Relaxed structures from a DFT study of one Zn atom on free-standing monolayer h-BN with a four-atom hole (one N and its three neighbours)

They can include metastable forms and reference structures, such as a clean host or a free molecule. Learned potentials proposed many of the starting structures, and made any amorphous part.

A slab (B33N35Zn), relaxed in r2SCAN+rVV10:
69
Lattice="14.9964 0 0 -7.4982 12.9873 0 0 0 14" pbc="T T F"
N 4.819 12.944 6.265
B 4.946 11.525 6.441
N 6.163 10.834 6.505
N 9.955 0.006 6.646
B 11.202 0.751 6.591
N 3.688 10.812 6.563
B 2.461 11.544 6.643
N -1.258 2.257 6.652
B 3.735 9.377 6.721
B 8.724 0.737 6.786
N 11.218 2.175 6.785
B 12.468 2.876 6.792
N 2.488 8.648 6.811
N 4.995 8.677 6.829
B 1.241 9.371 6.831
B 6.246 9.436 6.843
N 1.228 10.816 6.77
N 7.486 0.005 6.86
N 8.731 2.181 6.87
B 9.977 2.904 6.886
N 12.487 4.325 6.919
B 2.495 7.209 6.92
N 0 8.643 6.935
B -0.005 11.545 6.866
N 5.01 0.002 7.039
B 6.249 0.735 6.957
N 6.247 2.179 6.987
B 0 2.811 6.99
B 7.492 2.909 6.963
N 0 4.298 7
N 9.985 4.344 6.99
N 7.494 4.352 7.03
B -1.253 5.027 6.976
B 1.251 5.031 7.03
B 6.251 5.083 7.047
B 11.239 5.053 6.999
N -1.245 6.472 7.015
N 1.247 6.475 6.969
N 3.75 6.501 6.973
N 6.253 6.53 7.038
B 0 7.199 6.973
B 4.999 7.24 6.955
B -1.242 9.368 7.019
N -1.236 10.816 6.991
Zn 7.594 11.872 6.978
B 3.76 0.729 7.112
N 3.763 2.166 7.135
B 5.006 2.902 7.066
N 2.506 4.327 7.099
N 5.004 4.346 7.065
B 3.754 5.061 7.054
B 8.74 5.08 7.056
N -3.747 6.491 7.098
N 8.742 6.523 7.147
B -2.492 7.2 7.081
B 7.498 7.276 7.117
N -2.482 8.642 7.128
B -2.467 11.541 7.097
N -4.936 12.923 7.083
B 2.515 2.876 7.182
B 10.003 7.224 7.188
N 7.499 8.732 7.155
N 1.253 2.243 7.345
N -4.978 8.656 7.325
B -3.723 9.364 7.263
N -3.68 10.811 7.29
B 8.773 9.413 7.43
B -4.928 11.508 7.466
N -6.11 10.809 7.735

A slab (B33N35Zn), relaxed in r2SCAN+rVV10:
69
Lattice="14.9964 0 0 -7.4982 12.9873 0 0 0 14" pbc="T T F"
N 1.222 2.291 6.329
N 12.393 0.025 6.494
B 2.489 2.88 6.585
N 9.967 0.019 6.739
B 11.212 0.766 6.725
N 3.698 2.123 6.732
B -0.026 2.835 6.684
N 2.502 4.34 6.651
B 1.252 5.045 6.73
B 3.753 5.068 6.718
N 3.773 6.522 6.747
B 3.791 9.419 6.744
N 3.781 10.868 6.714
N 6.327 10.938 6.733
B 2.512 11.565 6.737
B 5.066 11.604 6.685
N 7.463 0 6.843
B 8.709 0.73 6.809
N 6.206 2.155 6.838
B 4.951 2.864 6.781
N -0.008 4.314 6.778
N 4.984 4.324 6.764
B 6.232 5.059 6.842
N 1.266 6.494 6.784
B 2.521 7.232 6.76
B 5.026 7.263 6.801
N 2.533 8.681 6.763
N 5.054 8.722 6.79
B 1.276 9.388 6.814
N 1.266 10.832 6.8
B 3.618 0.662 6.857
B 6.192 0.709 6.861
N 8.709 2.171 6.86
N 11.204 2.187 6.867
B 7.456 2.886 6.867
B 9.956 2.897 6.907
B 12.462 2.869 6.919
N 7.475 4.332 6.9
B -1.249 5.033 6.901
N -1.23 6.476 6.939
N 6.257 6.514 6.862
B 0.019 7.209 6.872
N 0.028 8.654 6.889
B 6.319 9.484 6.87
B 0.007 11.543 6.862
Zn 7.859 12.191 6.92
N -2.563 12.965 6.913
N -1.277 2.209 6.986
N 9.976 4.333 6.987
N 12.492 4.318 6.965
B 11.24 5.034 7.013
B 8.727 5.053 6.979
B -2.477 7.188 7.041
B 7.505 7.237 6.985
B -1.221 9.368 6.983
N -1.228 10.811 6.959
B -2.481 11.527 7.026
N -5.113 12.873 7.02
N -3.733 6.47 7.073
N 8.746 6.495 7.051
B 10.014 7.184 7.134
N -2.461 8.627 7.091
N 7.529 8.691 7.052
B -3.703 9.337 7.217
N -3.683 10.771 7.214
N -4.956 8.612 7.264
B 8.791 9.337 7.321
B -4.924 11.489 7.3
N -6.088 10.712 7.671

A slab (B33N35Zn), relaxed in r2SCAN+rVV10:
69
Lattice="14.9964 0 0 -7.4982 12.9873 0 0 0 14" pbc="T T F"
N 4.826 12.908 6.333
B 11.191 0.711 6.679
B 4.914 11.512 6.703
N 2.439 12.979 6.731
N 3.672 10.796 6.79
B 2.44 11.531 6.782
N 7.47 0.003 6.916
B 8.714 0.728 6.858
N 11.262 2.127 6.948
N 8.751 2.171 6.941
N 1.205 10.81 6.907
N 2.552 0.006 7.003
N 4.993 0.015 7.021
B 6.238 0.742 6.974
N 6.263 2.187 7.001
B 7.512 2.909 7.012
B 10.014 2.875 7.013
N 2.479 8.651 7.047
B 1.226 9.367 7.018
B 3.725 9.379 6.98
N 6.208 10.984 6.986
B -0.034 11.544 6.951
Zn 14.129 0.092 7.084
B 3.752 0.765 7.068
N 3.79 2.197 7.122
B 12.553 2.778 7.132
B 5.029 2.922 7.084
N 10.012 4.317 7.138
N 5.025 4.365 7.136
N 7.513 4.353 7.097
B 6.27 5.093 7.132
B 2.496 7.215 7.145
B 5.017 7.276 7.145
N -0.017 8.642 7.113
N 5.012 8.73 7.095
B -1.264 9.372 7.126
B 6.263 9.528 7.149
N -1.275 10.82 7.054
B -2.514 11.558 7.089
N 12.525 4.255 7.214
B 11.276 5.009 7.202
B 3.777 5.085 7.192
B 8.764 5.066 7.158
N -1.246 6.459 7.243
N 1.25 6.481 7.208
N 3.767 6.53 7.163
N 6.262 6.541 7.166
N 8.752 6.515 7.24
B -2.495 7.194 7.244
B -0.005 7.195 7.192
B 7.504 7.273 7.224
N -2.506 8.649 7.216
N -3.758 10.843 7.215
N 13.809 2.046 7.269
B 0.019 2.805 7.319
B 2.556 2.901 7.272
N 0.024 4.285 7.292
N 2.532 4.352 7.263
B -1.236 5 7.262
B 1.262 5.035 7.268
N 11.261 6.464 7.257
B 10.012 7.209 7.286
N 7.488 8.729 7.274
B -3.754 9.386 7.268
B -5.029 11.598 7.309
N -4.99 8.656 7.351
B 8.749 9.398 7.417
N 1.325 2.247 7.506
N -6.124 10.791 7.667
